Relaxed structures: Ge/Si0.90625Sn0.09375 on Si0.25Ge0.75(001)

Each layer is strained to the substrate's lattice, and an alloy is one quasirandom cell.

A superlattice of the two layers (Ge48Si45Sn3), relaxed in r2SCAN:
96
Lattice="7.9139 0 0 0 7.9139 0 0 0 33.5259" pbc="T T T"
Ge 3.964 0.008 0.645
Ge 3.968 3.959 0.655
Ge 7.899 3.97 0.678
Ge 7.904 7.91 0.667
Ge 1.982 -0.001 2.087
Ge 5.928 0.004 2.104
Ge 1.982 3.966 2.091
Ge 5.928 3.961 2.115
Ge 1.979 1.981 3.52
Ge 5.932 1.98 3.538
Ge 1.984 5.94 3.529
Ge 5.928 5.942 3.539
Ge 0.002 1.98 4.962
Ge 3.952 1.98 4.966
Ge 0.001 5.939 4.961
Ge 3.953 5.939 4.973
Ge 0.001 0.002 6.397
Ge 3.954 0.004 6.403
Ge 0.001 3.959 6.396
Ge 3.955 3.957 6.401
Ge 1.977 0 7.834
Ge 5.936 0.001 7.833
Ge 1.977 3.956 7.834
Ge 5.936 3.956 7.833
Ge 1.978 1.977 9.268
Ge 5.936 1.978 9.269
Ge 1.978 5.936 9.266
Ge 5.936 5.935 9.267
Ge 0.002 1.975 10.702
Ge 3.956 1.975 10.702
Ge 0.002 5.934 10.701
Ge 3.956 5.934 10.701
Ge 0.005 3.955 12.132
Ge 3.954 3.955 12.134
Ge 0.003 7.911 12.137
Ge 3.956 7.91 12.138
Ge 1.979 3.953 13.574
Ge 5.938 3.954 13.557
Ge 1.979 7.909 13.578
Ge 5.938 7.909 13.568
Ge 1.979 1.975 15.012
Ge 5.938 1.98 14.989
Ge 1.978 5.929 15.011
Ge 5.94 5.925 14.994
Ge 3.971 1.979 16.436
Ge 7.903 1.978 16.44
Ge 3.967 5.925 16.436
Ge 7.907 5.925 16.447
Si 7.908 3.948 17.833
Si 3.965 3.952 17.823
Si 3.975 7.908 17.802
Si 7.898 7.912 17.813
Si 1.985 0.001 19.09
Si 1.985 3.946 19.144
Si 5.931 3.954 19.174
Si 5.931 7.906 19.169
Si 1.981 5.961 20.424
Si 1.993 1.942 20.452
Si 5.924 1.972 20.509
Si 5.933 5.93 20.523
Si 0.028 1.95 21.785
Si 3.931 1.951 21.844
Si 0.053 5.949 21.8
Si 3.903 5.948 21.81
Si 0.141 3.937 23.062
Si 3.812 3.966 23.113
Si 0.03 0.005 23.164
Si 3.933 7.887 23.212
Sn 5.956 4.039 24.475
Si 5.963 7.836 24.475
Si 1.956 0.016 24.58
Si 1.95 3.934 24.571
Si 1.865 5.935 25.869
Si 1.969 1.974 25.988
Si 6.068 6.062 25.97
Sn 5.927 1.869 26.098
Si 0.038 5.968 27.37
Sn 3.938 5.961 27.368
Si 0.139 1.969 27.482
Si 3.804 1.963 27.494
Si 0.027 3.983 28.747
Si 0.057 7.906 28.79
Si 3.903 0.095 28.897
Si 3.93 3.872 28.851
Si 5.957 0.027 30.113
Si 5.956 3.94 30.105
Si 1.956 3.971 30.161
Si 1.955 7.911 30.216
Si 5.936 5.938 31.434
Si 1.947 1.995 31.506
Si 5.966 1.985 31.475
Si 1.974 5.929 31.515
Si 3.963 1.989 32.787
Si 7.906 1.989 32.843
Si 3.972 5.935 32.8
Si 7.895 5.934 32.807
